Relaxed structures: Pd3Bi with Au on 12 of 24 Pd sites and Ga on 4 of 8 Bi sites

The cell and atoms relaxed within their starting symmetry. The learned potential PET-MAD chose the sites of any additives.

The crystal (Au12Bi4Ga4Pd12), relaxed in r2SCAN:
32
Lattice="7.9341 -0.7831 0.0259 -1.8708 7.7228 0.0328 -3.003 -3.4198 9.372" pbc="T T T"
Au 3.789 -0.102 0.121
Au -0.655 3.713 0.136
Bi 1.474 1.641 0.274
Pd 5.68 4.351 1.869
Au 3.552 6.244 1.885
Bi 5.488 1.534 2.295
Au 3.05 3.541 2.395
Au 0.055 0.048 2.549
Bi 0.502 5.674 2.472
Pd 2.688 0.85 2.837
Pd 0.451 2.763 2.82
Au 4.262 -0.548 4.542
Au -1.089 4.143 4.6
Bi 4.565 5.11 4.628
Pd 4.254 2.185 4.939
Pd 1.46 -0.796 5.001
Au -0.997 1.347 4.964
Ga 1.671 1.847 4.981
Pd 1.61 4.458 4.967
Au 4.762 -1.478 7.048
Pd 2.816 0.637 7.029
Pd 0.279 2.826 7.048
Ga 2.169 -2.197 7.059
Au -0.278 -0.302 7.079
Ga -2.528 2.054 7.06
Au 3.054 3.447 7.052
Pd -2.116 4.587 7.062
Ga 1.721 1.84 9.01
Pd 3.504 -3.24 9.108
Pd 1.466 -0.756 9.144
Au -0.967 1.373 9.177
Pd -3.664 3.041 9.172
